Relaxed structures: amorphous SiO2/HfO2 with an oxide layer of 75% Ti and 25% U

Each slab has the added oxide between SiO2 below and HfO2 above. Learned potentials melted, quenched and relaxed it. DFT then relaxed only its middle, for up to 12 steps.

A slab (Hf24O114Si24Ti6U2), relaxed in r2SCAN:
170
Lattice="10.5 0 0 0 10.5 0 0 0 29" pbc="T T F"
O 4.412 6.795 5.086
O 7.144 5.593 5.187
O 6.762 8.245 5.225
O 9.366 8.758 5.234
O 7.743 0.365 5.419
O 1.712 7.989 5.416
O 1.966 5.513 5.622
Si 6.051 6.814 5.601
O 9.973 4.476 5.668
Si 2.872 6.86 5.806
Si 7.913 9.271 5.814
O 7.751 3.126 5.964
Si 8.308 4.665 5.99
O 5.55 1.588 6.095
Si 0.274 8.526 6.054
Si 7.18 1.645 6.295
Si 0.908 4.649 6.527
O 0.64 10.018 6.545
O 3.124 0.401 6.646
O 1.903 3.441 7.05
Si 4.538 0.977 7.213
O 5.881 6.712 7.212
O 10.245 7.582 7.253
O 8.402 5.485 7.388
O 3.268 7.054 7.384
Si 1.796 0.036 7.516
O 7.734 9.245 7.463
O 4.245 4.676 7.588
O 7.498 1.3 7.873
O 0.429 5.288 7.96
Si 4.544 6.226 7.97
Si 9.655 6.299 8.038
Si 3.195 3.532 8.062
O 5.365 10.351 8.063
O 4.045 2.17 8.171
O 1.057 1.199 8.41
Si 6.973 10.341 8.421
O 2.264 9.379 8.561
O 2.406 3.377 9.5
O 4.676 6.314 9.547
O 9.155 6.667 9.501
Si 1.563 1.996 9.729
O 7.357 10.306 9.988
Si 2.031 9.61 10.178
O 0.467 9.258 10.442
O 2.346 0.739 10.526
O 0.452 2.336 10.84
O 6.866 6.086 10.904
Si 8.472 6.388 10.948
Si 5.275 5.841 10.972
O 8.222 2.162 11.141
O 3.058 8.776 11.102
Si 7.629 0.658 11.378
O 4.885 4.346 11.416
O 9.172 4.971 11.459
O 8.698 7.738 11.779
Ti 9.501 3.26 11.88
O 4.43 6.685 12.044
Ti 10.094 9.114 12.036
O 6.182 0.783 12.135
O 3.408 2.456 12.355
Si 3.846 8.131 12.37
O 8.657 10.393 12.378
Ti 1.685 1.65 12.511
O 5.252 8.909 12.643
O 0.845 0.107 12.677
Si 4.417 3.62 12.811
O 0.586 7.848 12.83
O 0.609 3.173 13.031
Si 5.556 10.357 13.298
O 5.886 3.151 13.431
O 8.809 3.161 13.686
O 2.963 8.042 13.712
O 4.128 0.286 13.921
O 7.372 5.58 13.975
O 3.807 4.489 14.075
Si 1.473 7.519 14.127
Ti 7.211 3.853 14.382
O 1.466 5.899 14.386
O 8.918 8.123 14.432
O 6.702 10.048 14.412
O 2.022 1.796 14.482
U 7.158 7.628 14.613
Hf 0.171 2.962 14.975
Ti 8.322 0.542 15.096
Si 3.302 1.027 15.101
O 10.029 1.176 15.149
O 5.499 7.29 15.091
O 0.895 8.228 15.446
Ti 2.716 5.109 15.46
O 4.411 2.042 15.699
O 7.527 1.987 15.88
O 6.238 4.085 16.042
O 2.77 0.104 16.304
O 1.563 3.824 16.255
O 9.15 3.913 16.297
O 8.607 9.858 16.3
O 2.942 6.572 16.517
Si 5.028 3.17 16.62
O 8.055 7.064 16.577
Hf 9.789 8.222 16.606
O 3.881 4.138 17.173
U 7.861 3.283 17.653
O 5.773 2.45 17.916
O 10.443 6.733 17.959
O 0.799 8.987 17.988
Hf 2.044 0.101 18.097
O 0.858 1.863 18.107
Hf 2.215 7.192 18.216
O 6.034 8.435 18.154
Hf 2.319 3.408 18.391
O 6.77 5.208 18.407
O 8.73 8.853 18.53
Hf 7.51 7.202 18.557
O 8.453 1.624 18.676
O 1.732 5.247 18.686
O 3.323 1.476 18.846
O 3.163 9.102 18.869
O 9.27 3.908 19.096
O 3.903 6.719 19.314
Hf 10.171 1.929 19.725
Hf 10.438 5.468 19.679
Hf 4.933 8.65 19.696
Hf 5.041 1.913 19.808
O 3.824 3.713 19.794
Hf 5.187 5.211 19.766
Hf 10.191 8.598 19.765
O 0.597 0.074 20.115
O 8.977 6.848 20.069
O 5.756 0.046 20.195
O 0.977 3.442 20.233
O 6.322 3.449 20.316
O 6.232 7.036 20.31
O 1.134 7.19 20.255
O 5.015 1.793 21.909
O 10.269 1.792 21.885
O 5.014 5.293 21.908
O 10.267 5.291 21.885
O 5.014 8.792 21.909
O 10.267 8.791 21.885
O 2.297 1.785 22.094
O 7.542 1.794 22.093
O 2.296 5.287 22.092
O 7.541 5.292 22.093
O 2.297 8.788 22.095
O 7.539 8.793 22.095
Hf 1.182 0.037 22.373
Hf 6.427 0.043 22.39
Hf 1.182 3.536 22.37
Hf 6.427 3.542 22.391
Hf 1.181 7.038 22.37
Hf 6.427 7.041 22.39
Hf 3.762 1.786 23.492
Hf 9.019 1.791 23.473
Hf 3.761 5.287 23.49
Hf 9.019 5.29 23.472
Hf 3.762 8.786 23.492
Hf 9.018 8.791 23.473
O 10.31 0.041 23.84
O 10.312 3.538 23.841
O 10.311 7.042 23.84
O 2.614 0.036 23.913
O 5.057 0.04 23.865
O 7.871 0.044 23.908
O 2.614 3.537 23.908
O 5.057 3.54 23.866
O 7.872 3.543 23.909
O 2.614 7.036 23.908
O 5.057 7.038 23.865
O 7.872 7.041 23.907

A slab (Hf24O114Si24Ti6U2), relaxed in r2SCAN:
170
Lattice="10.5 0 0 0 10.5 0 0 0 29" pbc="T T F"
O 4.008 6.889 5.083
O 0.987 2.714 5.221
O 1.86 5.415 5.209
O 1.375 8.033 5.267
O 0.278 0.039 5.413
O 5.607 4.732 5.453
O 6.736 7.254 5.468
O 9.162 8.438 5.621
Si 2.464 6.873 5.68
O 5.872 1.86 5.804
Si 0.933 4.253 5.843
Si 5.41 6.345 5.777
O 9.908 4.815 5.948
Si 0.179 8.973 5.92
Si 1.073 1.298 6.073
O 6.916 9.828 6.066
O 2.594 0.757 6.294
Si 6.163 3.413 6.27
O 7.766 3.491 6.289
Si 7.649 8.38 6.259
Si 6.219 0.589 6.801
Si 8.824 4.387 7.089
O 2.664 7.051 7.3
O 1.383 4.031 7.372
O 5.21 6.527 7.376
O 4.829 0.07 7.497
O 0.377 8.959 7.518
O 0.527 1.597 7.603
Si 3.307 0.58 7.749
O 5.564 3.476 7.771
O 8.032 5.595 7.769
O 7.292 1.156 7.913
O 7.77 8.082 7.869
Si 3.836 6.4 8.227
O 9.531 3.603 8.329
O 3.46 4.846 8.349
O 3.392 2.081 8.371
Si 0.557 3.048 8.351
Si 4.21 3.451 8.635
O 2.446 10.055 8.711
Si 8.049 6.828 8.79
Si 1.112 9.181 8.932
O 9.446 6.799 9.574
O 1.37 7.695 9.572
O 3.979 7.05 9.68
O 1.102 3.022 9.846
O 6.906 7.046 9.919
O 0.265 9.919 10.139
O 4.559 3.364 10.245
Si 0.271 6.91 10.47
O 0.703 5.434 10.926
O 7.385 9.605 11.056
Si 1.003 3.873 11.211
Si 6.879 8.055 11.186
Si 4.202 6.964 11.264
Si 4.063 3.929 11.659
O 5.334 8.051 11.673
Si 0.207 9.483 11.714
O 4.556 5.469 11.766
O 0.001 7.859 11.767
O 8.052 1.783 11.901
O 2.471 3.772 11.87
O 10.379 3.177 12.138
O 2.91 7.423 12.118
Si 7.973 0.165 12.165
O 7.761 7.267 12.283
O 1.573 9.836 12.536
O 9.491 10.214 12.479
Si 8.873 2.965 12.703
O 8.15 4.421 12.733
O 4.673 3.144 12.971
Ti 2.699 8.678 13.373
O 6.974 10.46 13.455
Ti 7.929 6.077 13.588
O 1.464 5.101 14.031
O 8.998 2.431 14.267
O 6.245 6.225 14.329
O 4.321 9.105 14.394
Si 4.442 2.883 14.534
O 8.831 7.394 14.649
O 2.033 7.829 14.777
Ti 5.787 10.223 14.764
O 4.847 1.366 14.975
O 2.914 2.837 15.166
O 8.541 4.952 15.377
O 5.104 4.03 15.473
O 2.105 10.341 15.614
U 2.048 4.996 15.699
Ti 5.586 5.755 15.899
O 3.956 6.541 16.031
U 8.895 3.04 16.24
Ti 3.063 1.095 16.274
O 0.454 3.508 16.338
Hf 3.191 8.526 16.294
O 6.641 9.822 16.256
Hf 8.961 6.671 16.357
O 7.116 2.398 16.534
O 0.528 6.284 16.452
O 4.149 10.206 16.937
O 6.906 6.662 16.991
O 2.421 4.817 17.739
O 2.259 1.622 17.873
O 8.053 4.241 17.927
O 9.82 1.907 17.995
O 9.685 7.792 18.002
O 2.141 8.23 17.965
Hf 5.878 10.172 18.134
O 4.889 1.635 18.202
O 4.767 8.185 18.183
O 5.321 4.964 18.285
Hf 0.984 3.113 18.445
Hf 0.924 6.674 18.503
Hf 6.353 3.049 18.581
O 10.455 4.883 18.555
O 7.265 0.992 18.827
Ti 6.17 6.927 18.761
O 7.083 8.678 18.98
Hf 3.504 1.362 19.715
Hf 3.75 4.881 19.698
Hf 8.937 1.414 19.766
Hf 8.883 4.765 19.786
O 7.686 6.413 19.76
Hf 8.867 8.281 19.766
Hf 3.414 8.498 19.751
O 2.48 3.225 19.859
O 2.483 6.538 19.854
O 2.422 10.193 19.899
O 7.687 3.14 20.126
O 4.925 10.129 20.09
O 9.738 10.083 20.131
O 10.283 3.017 20.227
O 4.998 3.184 20.222
O 4.997 6.625 20.241
O 10.238 6.736 20.253
O 3.791 1.366 21.883
O 9.042 1.369 21.871
O 3.791 4.865 21.883
O 9.045 4.871 21.868
O 3.788 8.373 21.883
O 9.042 8.38 21.868
O 1.073 1.37 22.074
O 6.32 1.367 22.076
O 1.074 4.868 22.07
O 6.32 4.87 22.069
O 1.071 8.372 22.076
O 6.317 8.37 22.07
Hf 5.206 3.118 22.363
Hf 10.459 3.118 22.353
Hf 5.205 6.619 22.363
Hf 10.461 6.62 22.352
Hf 5.203 10.119 22.366
Hf 10.457 10.122 22.356
Hf 2.543 1.367 23.468
Hf 7.797 1.368 23.459
Hf 2.542 4.865 23.466
Hf 7.796 4.87 23.453
Hf 2.541 8.369 23.469
Hf 7.794 8.371 23.455
O 3.84 3.115 23.839
O 9.09 3.121 23.824
O 3.84 6.618 23.839
O 9.092 6.622 23.821
O 3.839 10.118 23.844
O 9.091 10.122 23.831
O 1.395 3.119 23.89
O 6.65 3.123 23.884
O 1.398 6.617 23.884
O 6.651 6.621 23.883
O 1.395 10.12 23.89
O 6.649 10.117 23.888

A slab (Hf24O114Si24Ti6U2), relaxed in r2SCAN:
170
Lattice="10.5 0 0 0 10.5 0 0 0 29" pbc="T T F"
O 7.545 0.778 5.062
O 10.329 0.141 5.178
O 1.851 8.677 5.29
O 4.796 1.503 5.406
O 2.401 5.958 5.508
O 2.276 0.732 5.556
O 6.737 3.185 5.574
Si 8.825 0.057 5.79
Si 6.364 1.635 5.819
O 4.416 7.71 5.791
O 8.548 8.969 5.785
Si 2.773 7.508 5.943
Si 1.202 10.078 5.883
O 6.147 5.694 5.985
O 2.776 3.269 6.066
Si 3.366 1.736 6.173
O 0.393 4.509 6.522
Si 2.027 4.667 6.475
Si 6.69 4.343 6.686
O 9.346 6.672 6.726
Si 5.548 6.995 6.747
Si 8.456 7.984 7.051
O 8.212 4.478 7.229
O 8.913 0.657 7.322
Si 9.656 5.201 7.337
O 6.854 7.806 7.259
O 6.475 1.238 7.401
O 2.497 7.604 7.542
O 0.888 9.844 7.473
O 3.584 1.217 7.688
O 5.593 3.934 7.828
O 2.55 5.073 7.964
O 4.798 6.534 8.107
Si 7.773 1.135 8.384
O 9.142 8.653 8.355
Si 3.217 6.475 8.453
Si 0.05 9.358 8.776
O 10.115 5.268 8.885
Si 3.883 1.104 9.262
O 7.473 2.669 9.414
Si 5.856 3.489 9.363
O 7.544 0.124 9.57
O 4.848 2.327 9.732
O 4.551 10.219 9.725
O 10.072 0.071 9.755
O 0.871 8.375 9.769
O 2.469 1.229 10.006
O 3.107 6.503 10.024
O 7.385 7.231 10.11
O 0.74 3.013 10.155
Si 0.013 4.457 10.264
O 5.863 4.797 10.254
Si 8.739 0.044 10.695
O 9.093 4.128 11
Si 1.821 2.213 11.102
Si 8.068 2.896 11.148
O 1.092 5.274 11.119
Ti 6.055 6.478 11.1
Si 2.431 6.12 11.436
O 4.892 7.817 11.39
Si 0.581 8.143 11.375
O 8.739 1.464 11.456
O 9.764 7.197 11.48
Si 8.23 7.659 11.467
Ti 4.558 9.604 11.47
O 8.293 9.281 11.56
O 3.023 3.065 11.778
O 6.823 3.205 12.061
O 1.858 7.47 12.082
O 0.362 9.534 12.122
O 2.991 10.046 12.23
O 1.14 1.416 12.326
O 3.529 5.445 12.4
O 5.811 10.4 12.446
O 7.239 6.839 12.472
Si 1.526 10.423 12.857
Si 3.255 3.977 13.121
O 1.886 4.008 13.945
Ti 6.872 0.148 13.965
Ti 6.593 3.278 14.021
O 4.568 3.6 14.032
O 7.647 1.782 14.131
O 8.079 9.462 14.312
O 1.51 10.108 14.398
O 7.783 4.45 14.499
O 10.222 7.779 15.085
O 3.227 7.811 15.244
O 5.808 0.204 15.451
O 0.019 2.543 15.578
Ti 1.301 3.762 15.7
Hf 1.311 8.656 15.757
O 6.182 2.866 15.925
O 6.313 8.039 15.911
Hf 8.892 3.656 16.018
O 10.413 4.993 16.016
O 2.813 2.502 16.139
O 3.183 5.045 16.053
Hf 8.722 8.64 16.06
Ti 4.328 3.386 16.236
U 4.621 8.815 16.22
O 10.414 9.687 16.791
O 2.885 9.809 16.802
O 8.462 1.98 17.2
Hf 6.586 1.12 17.298
O 1.371 7.014 17.517
O 8.674 7.325 17.512
O 7.979 9.989 17.594
O 4.697 1.956 17.707
O 8.56 4.58 17.793
O 1.434 4.263 17.917
O 4.676 4.44 17.868
U 3.004 5.781 17.938
O 5.245 9.979 17.852
O 4.195 7.529 18.031
Hf 9.806 0.606 18.174
Hf 10.065 6.039 18.215
Hf 3.134 0.745 18.334
O 1.235 1.325 18.275
O 6.714 2.158 19.132
Hf 5.031 3.265 19.506
Hf 8.254 3.514 19.489
O 6.604 7.443 19.517
Hf 8.306 8.479 19.453
O 9.797 2.172 19.56
Hf 1.131 3.057 19.559
Hf 5.164 8.734 19.59
O 3.113 2.418 19.656
O 9.802 7.196 19.723
O 3.074 5.186 19.842
O 3.368 10.046 19.836
O 9.723 10.026 19.768
O 10.146 4.635 19.865
O 6.545 4.554 19.987
O 6.639 9.98 20.005
O 1.325 3.573 21.593
O 4.827 3.572 21.59
O 8.329 3.575 21.588
O 1.318 8.824 21.586
O 4.828 8.823 21.586
O 8.338 8.825 21.586
O 4.827 0.848 21.781
O 1.326 0.851 21.78
O 8.329 0.851 21.777
O 1.324 6.099 21.782
O 4.825 6.098 21.782
O 8.326 6.1 21.777
Hf 3.073 4.983 22.076
Hf 6.576 4.984 22.072
Hf 10.074 4.982 22.073
Hf 3.074 10.237 22.069
Hf 6.579 10.236 22.067
Hf 10.077 10.232 22.071
Hf 1.326 2.317 23.175
Hf 4.827 2.32 23.172
Hf 8.329 2.318 23.171
Hf 1.323 7.571 23.17
Hf 4.826 7.57 23.169
Hf 8.328 7.57 23.168
O 3.076 3.613 23.548
O 6.578 3.612 23.543
O 10.072 3.61 23.547
O 3.072 8.863 23.537
O 6.579 8.863 23.537
O 10.077 8.862 23.548
O 3.076 1.171 23.596
O 6.578 1.171 23.595
O 10.076 1.167 23.598
O 3.075 6.424 23.598
O 6.576 6.422 23.596
O 10.073 6.418 23.598

A slab (Hf24O114Si24Ti6U2), relaxed in r2SCAN:
170
Lattice="10.5 0 0 0 10.5 0 0 0 29" pbc="T T F"
O 3.939 5.173 5.113
O 6.318 6.711 5.09
O 1.421 1.264 5.344
O 8.316 8.392 5.269
O 9.181 1.003 5.41
O 1.202 4.577 5.408
O 3.978 0.631 5.545
O 0.269 9.429 5.545
O 8.992 4.563 5.607
O 10.44 6.802 5.616
O 5.67 9.144 5.577
O 6.534 1.057 5.769
Si 5.37 5.598 5.782
Si 0.126 0.5 5.928
O 6.305 4.277 5.938
Si 6.825 8.054 5.851
Si 2.709 4.539 6.001
Si 9.786 8.22 5.975
Si 10.389 5.257 6.089
Si 5.329 0.082 6.219
Si 2.78 1.459 6.213
O 3.137 3.019 6.298
Si 7.97 1.132 6.492
Si 7.769 4.099 6.596
O 8.038 2.604 7.127
O 4.993 6.322 7.182
O 2.613 5.385 7.385
O 0.086 0.824 7.54
O 7.034 8.044 7.48
O 9.595 8.329 7.59
O 8.042 10.459 7.603
O 2.591 0.856 7.714
O 10.423 5.112 7.724
O 5.168 0.045 7.842
O 7.86 4.992 7.946
Si 3.793 6.082 8.226
Si 8.206 8.943 8.169
Si 1.27 0.757 8.641
Si 9.235 4.966 8.816
O 3.15 7.326 9.017
O 4.558 5.122 9.288
O 1.275 9.793 9.329
Si 5.064 0.035 9.449
O 9.145 6.295 9.746
O 1.178 1.85 9.817
O 8.262 8.786 9.759
O 9.401 3.807 9.911
O 4.103 1.257 9.968
O 6.505 0.299 10.114
O 4.67 9.084 10.058
Si 3.641 7.909 10.46
Si 9.049 7.638 10.595
Si 4.729 5.144 10.888
Si 1.109 9.285 10.855
O 0.035 8.12 10.968
O 8.002 2.049 11.08
O 4.042 3.734 11.286
O 4.153 6.621 11.328
O 2.494 8.618 11.343
Si 1.13 1.622 11.442
Si 4.087 2.122 11.363
Si 9.073 3.194 11.378
Si 6.875 0.999 11.517
O 6.227 5.114 11.511
O 0.695 0.08 11.74
O 2.645 1.735 12.045
O 10.49 2.644 11.966
O 8.331 7.476 12.034
O 5.483 1.673 12.097
O 8.348 4.103 12.524
O 7.579 0.051 12.62
Si 6.92 4.778 12.942
O 2.533 3.865 13.576
O 7.34 6.027 13.912
O 5.81 4.181 13.98
O 9.783 9.347 14.034
O 10.176 6.096 14.092
U 8.779 7.443 14.066
O 0.612 1.547 14.446
Ti 7.994 10.492 14.403
O 7.213 8.89 14.844
O 6.941 1.289 14.93
O 4.196 1.816 15.108
U 2.326 2.922 15.077
Ti 0.309 0.015 15.195
Ti 5.47 4.872 15.693
O 1.195 4.523 15.751
Ti 10.108 5.274 15.934
O 5.594 6.787 15.87
O 9.005 3.918 15.967
O 1.878 10.196 16.01
O 9.176 0.204 16.079
Ti 5.602 1.515 16.145
O 3.83 4.296 16.089
O 8.957 6.989 16.084
Ti 5.974 8.477 16.437
O 5.007 10.143 16.387
O 6.287 3.439 16.558
O 2.244 2.23 16.989
Hf 3.081 0.096 17.514
Hf 8.075 3.264 17.641
O 7.091 1.357 17.685
O 7.407 8.749 17.673
O 10.26 5.64 17.825
O 4.516 1.743 17.943
O 4.977 8.256 17.988
O 9.611 1.874 18.132
O 4.881 5.323 18.147
O 7.681 5.27 18.07
O 2.351 5.357 18.138
O 2.472 8.703 18.1
O 9.986 8.815 18.107
Hf 8.717 0.007 18.206
Hf 3.518 3.669 18.236
Hf 8.758 7.036 18.288
Hf 3.448 6.971 18.586
O 1.821 0.366 19.085
Hf 5.921 1.592 19.519
O 7.132 3.296 19.501
O 1.942 3.36 19.486
Hf 0.817 5.278 19.544
Hf 0.917 8.878 19.515
Hf 0.524 1.926 19.594
Hf 6.255 5.205 19.58
Hf 6.096 8.768 19.617
O 7.255 7.082 19.725
O 7.289 10.444 19.712
O 1.936 7.073 19.93
O 9.97 0.039 19.998
O 4.664 3.47 19.973
O 9.984 3.674 20.048
O 9.936 6.986 19.985
O 4.719 10.417 19.967
O 4.723 7.022 20.125
O 0.609 1.765 21.675
O 5.86 1.766 21.677
O 0.61 5.275 21.673
O 5.86 5.271 21.677
O 0.611 8.772 21.674
O 5.86 8.772 21.677
O 3.332 1.775 21.871
O 8.582 1.776 21.871
O 3.333 5.275 21.872
O 8.581 5.275 21.869
O 3.332 8.774 21.87
O 8.584 8.773 21.87
Hf 4.448 0.025 22.16
Hf 9.698 0.025 22.158
Hf 4.447 3.525 22.163
Hf 9.695 3.526 22.16
Hf 4.447 7.026 22.16
Hf 9.698 7.025 22.158
Hf 1.862 1.772 23.259
Hf 7.112 1.772 23.261
Hf 1.861 5.274 23.259
Hf 7.112 5.274 23.261
Hf 1.862 8.773 23.259
Hf 7.114 8.773 23.261
O 0.568 0.024 23.631
O 5.82 0.025 23.633
O 0.569 3.526 23.629
O 5.819 3.524 23.635
O 0.568 7.026 23.631
O 5.819 7.028 23.633
O 3.009 0.024 23.684
O 8.26 0.023 23.683
O 3.01 3.524 23.687
O 8.26 3.526 23.687
O 3.01 7.024 23.685
O 8.261 7.022 23.685

A slab (Hf24O114Si24Ti6U2), relaxed in r2SCAN:
170
Lattice="10.5 0 0 0 10.5 0 0 0 29" pbc="T T F"
O 1.486 5.811 5.034
O 1.448 0.438 5.328
O 2.027 2.975 5.29
O 0.643 8.482 5.391
O 9.312 0.175 5.709
O 3.98 1.221 5.706
Si 1.259 4.335 5.748
O 10.128 4.132 5.787
O 6.756 0.891 5.871
Si 1.515 7.2 5.943
Si 2.407 1.551 6.024
O 5.111 9.277 5.952
Si 0.287 9.986 5.95
O 3.102 7.544 6.157
Si 5.26 0.381 6.276
Si 8.188 0.898 6.683
Si 4.492 8.036 6.835
O 8.543 2.497 7.01
Si 9.067 4.085 7.043
O 7.865 5.227 6.964
O 5.612 6.841 7.031
O 1.867 4.511 7.251
O 0.76 6.857 7.35
O 0.387 9.993 7.573
O 2.063 1.444 7.654
Si 6.961 6.324 7.829
O 5.217 0.581 7.877
O 8.077 10.421 8.028
Si 0.943 5.465 8.171
O 10.018 4.666 8.294
O 7.754 7.709 8.262
O 4.125 8.691 8.292
Si 0.948 0.635 8.575
Si 7.732 9.153 8.984
Si 4.861 9.972 8.985
O 6.543 5.562 9.184
O 10.442 1.755 9.258
O 1.834 5.799 9.473
O 6.273 9.496 9.57
O 1.473 10.213 9.78
O 8.629 8.848 10.297
O 3.955 10.316 10.267
O 4.399 5.926 10.586
Si 10.024 2.364 10.731
Si 6.03 5.89 10.691
Si 2.821 6.333 10.658
Si 2.586 9.573 10.749
O 2.694 7.949 10.756
O 8.494 2.928 10.895
O 6.544 7.345 11.184
O 0.676 3.372 11.296
Si 7.914 8.116 11.589
O 10.053 1.03 11.7
O 6.731 4.792 11.66
O 3.27 2.989 11.879
O 2.235 5.494 11.928
Si 7.33 3.322 12.034
O 5.953 2.442 12.099
Si 1.956 3.906 12.193
O 8.842 6.88 12.22
O 0.253 8.502 12.225
O 2.24 10.109 12.237
O 7.762 9.356 12.617
Si 4.51 2.535 12.884
Si 10.028 7.404 13.184
U 0.113 10.365 13.191
O 4.243 1.071 13.511
O 8.093 3.159 13.468
O 1.633 3.889 13.78
O 4.465 3.698 14.041
O 1.54 1.324 14.127
O 0.496 6.513 14.129
O 3.279 8.019 14.11
Hf 3.124 10.082 14.154
O 8.937 0.733 14.313
O 9.348 8.37 14.321
O 6.406 8.011 14.47
Ti 7.515 9.474 14.507
O 1.078 9.533 14.58
Si 8.686 2.328 14.76
Si 1.268 2.754 14.89
O 6.245 0.136 15.039
Ti 2.193 6.894 14.966
O 10.177 2.881 15.128
Ti 4.282 4.187 15.811
O 5.487 5.507 15.84
Ti 6.431 7.057 15.976
O 7.783 2.414 16.056
O 3.646 10.072 16.055
O 2.201 2.899 16.207
O 2.893 5.611 16.152
O 4.896 2.438 16.26
O 8.106 6.376 16.251
Hf 9.876 7.742 16.334
O 1.529 7.867 16.3
O 8.185 9.078 16.276
Ti 5.166 0.721 16.393
O 6.147 7.971 17.55
O 10.152 6.353 17.702
O 6.472 0.575 17.785
O 10.313 8.982 17.827
O 1.487 0.511 17.852
O 4.05 4.155 17.907
O 3.765 7.752 17.93
O 9.287 3.9 18.019
O 6.767 4.187 17.983
O 9.05 0.746 18.079
O 3.936 0.759 18.138
Hf 7.856 2.423 18.069
Hf 2.685 2.487 18.249
Hf 8.169 5.679 18.219
Ti 2.8 5.87 18.248
U 2.47 9.286 18.165
Hf 7.905 9.514 18.254
O 1.692 4.461 18.619
O 8.311 7.633 18.773
O 1.682 7.124 18.999
Hf 10.483 0.589 19.483
Hf 5.393 4.188 19.49
Hf 5.352 7.696 19.463
Hf 10.266 7.69 19.482
Hf 5.31 0.677 19.61
O 1.201 2.264 19.594
Hf 10.484 3.96 19.596
O 6.468 5.989 19.625
O 6.456 2.355 19.655
O 3.927 5.897 19.841
O 6.437 9.437 19.754
O 1.289 9.461 19.831
O 3.914 9.365 19.931
O 9.196 2.366 20.032
O 3.92 2.502 19.979
O 9.414 5.746 20.038
O 9.184 9.523 20.061
O 5.104 0.649 21.667
O 10.351 0.658 21.655
O 5.108 4.151 21.665
O 10.353 4.156 21.659
O 5.108 7.644 21.67
O 10.355 7.653 21.66
O 2.577 0.644 21.851
O 7.824 0.659 21.859
O 2.578 4.144 21.853
O 7.826 4.161 21.864
O 2.582 7.643 21.858
O 7.826 7.656 21.862
Hf 3.694 2.396 22.145
Hf 8.939 2.408 22.144
Hf 3.696 5.892 22.148
Hf 8.941 5.907 22.148
Hf 3.694 9.395 22.149
Hf 8.939 9.408 22.142
Hf 1.104 0.646 23.239
Hf 1.105 4.144 23.242
Hf 1.106 7.644 23.244
Hf 6.355 0.654 23.253
Hf 6.355 4.154 23.255
Hf 6.357 7.651 23.257
O 5.061 2.403 23.622
O 10.312 2.404 23.615
O 5.058 5.896 23.63
O 10.309 5.902 23.621
O 5.058 9.401 23.628
O 10.308 9.408 23.613
O 2.253 2.393 23.666
O 7.504 2.405 23.675
O 2.25 5.891 23.667
O 7.503 5.907 23.681
O 2.249 9.394 23.667
O 7.501 9.405 23.672
